Relaxed structures from a DFT study of gaseous Hf(iPr)(OMe)3; name: isopropyltrimethoxohafnium

They can include metastable forms and fragments. An ion may have rearranged or come apart. Learned potentials proposed many of the starting structures.

The neutral form of Hf(iPr)(OMe)3 (6 C, 16 H, 1 Hf and 3 O atoms, singlet), relaxed in ωB97X-D3(BJ):
26
pbc="F F F"
Hf -0.119 -0.369 -0.442
C 1.739 1.062 1.608
C 0.436 0.251 1.63
C -0.713 1.04 2.27
H 2.041 1.396 2.619
H 1.634 1.973 0.992
H 2.58 0.482 1.191
H 0.604 -0.672 2.22
H -0.472 1.374 3.297
H -0.948 1.95 1.689
H -1.64 0.445 2.33
C -2.905 -2.16 -0.195
O -1.732 -1.407 -0.235
H -3.657 -1.757 -0.897
H -2.707 -3.212 -0.468
H -3.34 -2.145 0.819
C 2.443 -2.114 -1.635
O 1.393 -1.387 -1.074
H 3.3 -2.155 -0.94
H 2.786 -1.649 -2.576
H 2.131 -3.15 -1.856
C -0.578 2.477 -2.094
O -0.375 1.308 -1.361
H 0.108 2.524 -2.959
H -1.614 2.531 -2.473
H -0.396 3.365 -1.463

The cation of Hf(iPr)(OMe)3 (6 C, 16 H, 1 Hf and 3 O atoms, charge +1, doublet), relaxed in ωB97X-D3(BJ):
26
pbc="F F F"
Hf -0.077 -0.259 -0.267
C 1.793 0.994 1.578
C 0.569 0.265 2.042
C -0.722 0.992 2.271
H 2.158 1.629 2.411
H 1.598 1.702 0.75
H 2.614 0.315 1.304
H 0.712 -0.693 2.562
H -0.61 1.625 3.176
H -0.978 1.702 1.462
H -1.566 0.312 2.454
C -2.819 -2.079 -0.245
O -1.658 -1.281 -0.113
H -3.533 -1.593 -0.926
H -2.55 -3.069 -0.645
H -3.291 -2.206 0.741
C 2.291 -2.075 -1.656
O 1.362 -1.278 -0.945
H 3.189 -2.23 -1.038
H 2.579 -1.57 -2.59
H 1.844 -3.052 -1.892
C -0.592 2.412 -2.126
O -0.337 1.369 -1.205
H 0.095 2.333 -2.983
H -1.631 2.351 -2.486
H -0.44 3.384 -1.633

The neutral form of Hf(iPr)(OMe)2 (5 C, 13 H, 1 Hf and 2 O atoms, doublet), relaxed in ωB97X-D3(BJ):
21
pbc="F F F"
Hf 0.389 -0.691 -0.646
C 0.53 2.35 0.359
C -0.155 1.466 -0.691
C -1.664 1.731 -0.774
H 0.348 3.428 0.181
H 1.623 2.202 0.381
H 0.153 2.128 1.373
H 0.29 1.711 -1.688
H -2.164 1.477 0.177
H -1.892 2.794 -0.983
H -2.152 1.133 -1.562
C -2.217 -2.698 -0.258
O -1.155 -1.83 -0.521
H -3.13 -2.128 -0.012
H -2.43 -3.326 -1.14
H -1.983 -3.363 0.592
C 3.157 -1.288 1.069
O 2.062 -0.974 0.259
H 3.371 -0.461 1.769
H 4.056 -1.46 0.452
H 2.964 -2.2 1.66

The cation of Hf(iPr)(OMe)2 (5 C, 13 H, 1 Hf and 2 O atoms, charge +1, singlet), relaxed in ωB97X-D3(BJ):
21
pbc="F F F"
Hf -0.116 -0.404 -0.566
C -1.693 1.7 -0.271
C -0.217 1.605 0.127
C 0.68 2.079 -1.021
H -1.964 2.668 -0.723
H -2.375 1.482 0.562
H -1.973 0.969 -1.09
H 0.017 2.057 1.096
H 0.364 3.04 -1.457
H 1.74 2.136 -0.738
H 0.644 1.387 -1.918
C -1.936 -2.295 1.4
O -1.265 -1.447 0.481
H -2.755 -2.816 0.883
H -1.231 -3.034 1.808
H -2.35 -1.69 2.22
C 2.943 -1.511 -0.144
O 1.662 -0.98 -0.445
H 2.857 -2.251 0.666
H 3.612 -0.697 0.172
H 3.355 -1.996 -1.04

The anion of Hf(iPr)(OMe)2 (5 C, 13 H, 1 Hf and 2 O atoms, charge -1, singlet), relaxed in ωB97X-D3(BJ):
21
pbc="F F F"
Hf 0.269 -0.817 -0.062
C 0.432 2.36 0.482
C -0.112 1.368 -0.55
C -1.563 1.678 -0.926
H 0.345 3.417 0.146
H 1.496 2.17 0.709
H -0.114 2.286 1.439
H 0.512 1.441 -1.471
H -2.236 1.544 -0.059
H -1.705 2.722 -1.285
H -1.932 1.004 -1.719
C -2.479 -2.672 -0.272
O -1.424 -1.782 -0.242
H -3.399 -2.188 -0.66
H -2.261 -3.541 -0.925
H -2.712 -3.062 0.739
C 3.406 -1.196 0.942
O 2.153 -0.843 0.481
H 4.035 -0.299 1.12
H 3.942 -1.837 0.214
H 3.348 -1.753 1.899
